Relaxed structures: Pnma Pt2Ge3(100) on Im-3m W(110)

3 cells of Pt2Ge3(100) on 9 of W(110), with [01-1] along [3-3-1]; the film is strained by +2.4% and −3.0% in the plane and +0.4% along its normal. The learned potential PET-MAD placed the film on the substrate, for up to three pairs of terminations. DFT then relaxed up to 6 Å on each side of the interface, with the rest of the substrate held and the rest of the film rigid, and the same atoms of each slab alone.

The interface (36 Ge, 24 Pt and 54 W atoms), relaxed in r2SCAN+rVV10:
114
Lattice="-6.3832 2.5792 0 -5.4713 -7.7376 0 0 0 40.96" pbc="T T F"
W -7.294 -6.445 6.58
W -4.559 -6.445 6.58
W -8.206 -3.866 6.58
W -5.47 -3.866 6.58
W -2.735 -3.866 6.58
W -6.382 -1.287 6.58
W -3.647 -1.287 6.58
W -0.911 -1.287 6.58
W -4.559 1.292 6.58
W -5.47 -7.736 8.731
W -9.118 -5.157 8.731
W -6.382 -5.157 8.731
W -3.646 -5.157 8.731
W -7.294 -2.578 8.731
W -4.558 -2.578 8.731
W -1.823 -2.578 8.731
W -5.47 0.001 8.731
W -2.734 0.001 8.731
W -7.295 -6.448 10.959
W -4.559 -6.448 10.959
W -8.207 -3.869 10.959
W -5.471 -3.869 10.959
W -2.736 -3.869 10.959
W -6.383 -1.29 10.959
W -3.647 -1.29 10.959
W -0.912 -1.29 10.959
W -4.559 1.29 10.959
W -9.123 -5.16 13.205
W -6.384 -5.163 13.188
W -3.651 -5.16 13.195
W -7.296 -2.579 13.197
W -4.563 -2.574 13.196
W -1.828 -2.576 13.206
W -5.471 0.002 13.199
W -2.736 0.001 13.202
W -6.384 2.576 13.2
W -7.301 -6.456 15.431
W -4.571 -6.451 15.439
W -8.206 -3.868 15.408
W -5.48 -3.87 15.407
W -2.74 -3.858 15.416
W -6.392 -1.295 15.435
W -3.662 -1.277 15.448
W -4.573 1.294 15.45
W -7.289 1.281 15.456
W -6.433 -5.157 17.618
W -3.647 -5.153 17.568
W -9.157 -5.144 17.636
W -4.577 -2.583 17.615
W -7.287 -2.546 17.616
W -2.737 0.037 17.638
W -1.84 -2.533 17.654
W -5.512 -0.056 17.717
W -6.367 2.554 17.742
Ge -5.084 -4.278 19.656
Ge -8.672 -1.604 19.724
Ge -7.844 -4.684 19.842
Ge -3.465 -1.237 19.762
Ge -6.314 -6.962 19.929
Pt -4.299 1.14 19.936
Ge -6.661 0.485 19.992
Pt -10.282 -3.835 20.104
Pt -5.785 -2.025 20.129
Pt -2.121 -2.326 21.58
Pt -7.924 -2.962 21.671
Pt -7.718 -6.389 21.75
Ge -4.531 -2.474 22.393
Ge -10.377 -3.446 22.54
Ge -4.636 0.96 22.476
Ge -1.308 -0.438 23.097
Ge -7.02 -4.638 23.245
Ge -7.348 -1.184 23.255
Pt -10.95 -5.205 24.228
Pt -4.801 -4.278 24.172
Pt -5.118 -0.83 24.215
Pt -8.389 -6.539 24.452
Pt -8.692 -3.1 24.452
Pt -2.613 -2.24 24.452
Ge -6.158 -6.202 25.508
Ge -6.462 -2.763 25.508
Ge -6.766 0.676 25.508
Ge -9.184 -4.886 26.176
Ge -3.105 -4.026 26.176
Ge -3.409 -0.587 26.176
Pt -11.508 -5.257 27.145
Pt -5.429 -4.397 27.145
Pt -5.733 -0.959 27.145
Ge -7.676 -4.748 28.16
Ge -7.98 -1.309 28.16
Ge -1.901 -0.449 28.16
Ge -4.483 -6.035 28.749
Ge -4.787 -2.596 28.749
Ge -5.091 0.843 28.749
Pt -8.316 -6.553 29.747
Pt -8.62 -3.114 29.747
Pt -2.541 -2.255 29.747
Ge -5.984 -6.219 30.742
Ge -6.288 -2.78 30.742
Ge -6.592 0.659 30.742
Ge -9.345 -4.931 31.432
Ge -3.265 -4.072 31.432
Ge -3.57 -0.633 31.432
Pt -5.483 -4.422 32.504
Pt -5.787 -0.983 32.504
Pt -6.091 2.456 32.504
Pt -7.701 -6.481 32.62
Pt -8.005 -3.042 32.62
Pt -1.925 -2.182 32.62
Ge -10.306 -3.416 33.72
Ge -4.227 -2.557 33.72
Ge -4.53 0.882 33.72
Ge -7.216 -4.707 34.385
Ge -7.52 -1.269 34.385
Ge -1.441 -0.409 34.385

The strained slab of Pnma Pt2Ge3(100) alone (36 Ge and 24 Pt atoms), relaxed in r2SCAN+rVV10:
60
Lattice="-6.3832 2.5792 0 -5.4713 -7.7376 0 0 0 28" pbc="T T F"
Ge -6.104 -4.447 6.173
Ge -2.653 -3.337 6.264
Ge -3.461 -0.949 6.804
Pt -3.967 -5.342 7.144
Ge -8.487 -4.797 7.055
Ge -6.641 -0.535 7.064
Pt -4.862 1.185 7.271
Ge -5.494 -7.241 7.397
Pt -5.369 -2.583 7.476
Pt -2.223 0.862 8.407
Pt -7.965 -2.919 8.633
Pt -2.097 -2.301 8.71
Ge -10.323 -3.311 9.555
Ge -4.605 0.901 9.646
Ge -4.415 -2.549 9.676
Ge -7.069 -4.768 10.016
Ge -7.327 -1.229 10.29
Ge -1.284 -0.414 10.258
Pt -10.893 -5.146 11.266
Pt -4.878 -4.38 11.295
Pt -5.121 -0.852 11.343
Pt -8.369 -6.562 11.522
Pt -8.673 -3.123 11.522
Pt -2.594 -2.263 11.522
Ge -6.138 -6.224 12.577
Ge -6.442 -2.786 12.577
Ge -6.746 0.653 12.577
Ge -9.165 -4.909 13.245
Ge -3.086 -4.049 13.245
Ge -3.39 -0.61 13.245
Pt -11.488 -5.28 14.215
Pt -5.409 -4.42 14.215
Pt -5.713 -0.981 14.215
Ge -7.656 -4.771 15.23
Ge -7.96 -1.332 15.23
Ge -1.881 -0.472 15.23
Ge -4.464 -6.058 15.818
Ge -4.768 -2.619 15.818
Ge -5.072 0.82 15.818
Pt -8.297 -6.576 16.816
Pt -8.601 -3.137 16.816
Pt -2.522 -2.277 16.816
Ge -5.965 -6.242 17.811
Ge -6.269 -2.803 17.811
Ge -6.573 0.636 17.811
Ge -9.325 -4.954 18.501
Ge -3.246 -4.095 18.501
Ge -3.55 -0.656 18.501
Pt -5.463 -4.444 19.573
Pt -5.767 -1.006 19.573
Pt -6.071 2.433 19.573
Pt -7.681 -6.504 19.689
Pt -7.985 -3.065 19.689
Pt -1.906 -2.205 19.689
Ge -10.286 -3.439 20.79
Ge -4.207 -2.58 20.79
Ge -4.511 0.859 20.79
Ge -7.196 -4.731 21.454
Ge -7.5 -1.292 21.454
Ge -1.421 -0.432 21.454

The interface (36 Ge, 24 Pt and 54 W atoms), relaxed in r2SCAN+rVV10:
114
Lattice="-6.3832 2.5792 0 -5.4713 -7.7376 0 0 0 43.2" pbc="T T F"
W -7.294 -6.445 7.498
W -4.559 -6.445 7.498
W -8.206 -3.866 7.498
W -5.47 -3.866 7.498
W -2.735 -3.866 7.498
W -6.382 -1.287 7.498
W -3.647 -1.287 7.498
W -0.911 -1.287 7.498
W -4.559 1.292 7.498
W -5.47 -7.736 9.649
W -9.118 -5.157 9.649
W -6.382 -5.157 9.649
W -3.646 -5.157 9.649
W -7.294 -2.578 9.649
W -4.558 -2.578 9.649
W -1.823 -2.578 9.649
W -5.47 0.001 9.649
W -2.734 0.001 9.649
W -7.295 -6.448 11.877
W -4.559 -6.448 11.877
W -8.207 -3.869 11.877
W -5.471 -3.869 11.877
W -2.736 -3.869 11.877
W -6.383 -1.29 11.877
W -3.647 -1.29 11.877
W -0.912 -1.29 11.877
W -4.559 1.29 11.877
W -5.476 -7.734 14.117
W -9.116 -5.155 14.111
W -6.381 -5.156 14.114
W -10.026 -2.575 14.12
W -7.294 -2.574 14.123
W -4.56 -2.579 14.125
W -8.202 -0.003 14.126
W -5.469 -0.002 14.113
W -2.739 -0.003 14.109
W -7.315 -6.448 16.327
W -10.937 -3.864 16.337
W -7.295 1.285 16.33
W -4.555 1.299 16.33
W -8.203 -3.865 16.35
W -5.455 -3.855 16.357
W -9.11 -1.294 16.376
W -6.374 -1.289 16.378
W -3.647 -1.308 16.36
W -5.513 -7.715 18.493
W -6.39 -5.15 18.502
W -2.729 -0.04 18.517
W -5.451 0.064 18.519
W -9.116 -5.156 18.59
W -10.017 -2.597 18.556
W -7.304 -2.594 18.586
W -4.526 -2.594 18.639
W -8.206 -0.004 18.593
Ge -7.506 -6.468 20.552
Ge -5.961 -1.274 20.555
Ge -5.141 -4.582 20.657
Ge -5.236 2.113 20.659
Ge -8.764 -3.504 20.856
Ge -2.644 -2.375 21.038
Pt -4.842 -2.744 22.289
Pt -5.312 0.407 22.342
Pt -4.555 -6.307 22.375
Pt -7.564 -1.588 22.41
Pt -1.41 -0.48 22.386
Pt -7.133 -4.868 22.463
Ge -9.36 -5.352 23.446
Ge -3.326 -4.398 23.517
Ge -3.538 -0.896 23.463
Ge -7.072 0.338 24.071
Ge -6.37 -6.508 24.203
Ge -6.675 -3.12 24.184
Pt -4.359 -2.734 25.127
Pt -4.675 0.652 25.144
Pt -10.442 -3.657 25.16
Ge -7.901 -6.726 26.144
Ge -8.205 -3.288 26.144
Ge -2.126 -2.428 26.144
Ge -11.093 -5.439 26.734
Ge -5.014 -4.579 26.734
Ge -5.318 -1.14 26.734
Pt -7.261 -4.93 27.746
Pt -7.565 -1.491 27.746
Pt -1.486 -0.631 27.746
Ge -9.583 -5.301 28.72
Ge -3.504 -4.441 28.72
Ge -3.808 -1.002 28.72
Ge -6.225 -6.564 29.385
Ge -6.529 -3.125 29.385
Ge -6.833 0.314 29.385
Pt -10.378 -3.648 30.442
Pt -4.299 -2.789 30.442
Pt -4.603 0.65 30.442
Pt -7.836 -5.005 30.659
Pt -8.14 -1.566 30.659
Pt -2.06 -0.706 30.659
Ge -5.592 -4.674 31.697
Ge -5.896 -1.235 31.697
Ge -6.2 2.204 31.697
Ge -8.636 -3.357 32.376
Ge -2.556 -2.498 32.376
Ge -2.86 0.942 32.376
Pt -4.566 -6.303 33.362
Pt -4.87 -2.864 33.362
Pt -5.174 0.575 33.362
Ge -6.814 -6.608 34.345
Ge -7.118 -3.169 34.345
Ge -7.421 0.27 34.345
Ge -10.117 -5.381 35.041
Ge -4.038 -4.522 35.041
Ge -4.342 -1.083 35.041
Pt -7.864 -4.977 35.697
Pt -8.168 -1.538 35.697
Pt -2.088 -0.678 35.697

The strained slab of Pnma Pt2Ge3(100) alone (36 Ge and 24 Pt atoms), relaxed in r2SCAN+rVV10:
60
Lattice="-6.3832 2.5792 0 -5.4713 -7.7376 0 0 0 28.8" pbc="T T F"
Ge -5.402 -4.631 6.763
Ge -5.705 -1.192 6.763
Ge -6.009 2.247 6.763
Ge -8.705 -3.345 7.547
Ge -2.626 -2.485 7.547
Ge -2.93 0.954 7.547
Pt -4.647 -6.309 8.539
Pt -4.951 -2.87 8.539
Pt -5.255 0.569 8.539
Pt -7.138 -4.912 8.69
Pt -7.442 -1.473 8.69
Pt -1.363 -0.613 8.69
Ge -9.384 -5.265 9.791
Ge -3.305 -4.405 9.791
Ge -3.609 -0.967 9.791
Ge -6.323 -6.561 10.46
Ge -6.627 -3.122 10.46
Ge -6.931 0.317 10.46
Pt -10.408 -3.631 11.449
Pt -4.329 -2.772 11.449
Pt -4.633 0.667 11.449
Ge -7.874 -6.725 12.441
Ge -8.178 -3.286 12.441
Ge -2.099 -2.426 12.441
Ge -11.066 -5.437 13.031
Ge -4.987 -4.578 13.031
Ge -5.291 -1.139 13.031
Pt -7.234 -4.928 14.043
Pt -7.538 -1.489 14.043
Pt -1.459 -0.629 14.043
Ge -9.556 -5.299 15.017
Ge -3.477 -4.439 15.017
Ge -3.781 -1.001 15.017
Ge -6.199 -6.562 15.682
Ge -6.503 -3.124 15.682
Ge -6.807 0.315 15.682
Pt -10.352 -3.647 16.739
Pt -4.272 -2.787 16.739
Pt -4.576 0.652 16.739
Pt -7.809 -5.003 16.956
Pt -8.113 -1.565 16.956
Pt -2.034 -0.705 16.956
Ge -5.565 -4.672 17.995
Ge -5.869 -1.233 17.995
Ge -6.173 2.206 17.995
Ge -8.609 -3.356 18.674
Ge -2.53 -2.496 18.674
Ge -2.834 0.943 18.674
Pt -4.54 -6.301 19.66
Pt -4.844 -2.863 19.66
Pt -5.148 0.576 19.66
Ge -6.787 -6.606 20.642
Ge -7.091 -3.167 20.642
Ge -7.395 0.272 20.642
Ge -10.091 -5.38 21.338
Ge -4.011 -4.52 21.338
Ge -4.315 -1.081 21.338
Pt -7.837 -4.975 21.995
Pt -8.141 -1.536 21.995
Pt -2.062 -0.677 21.995
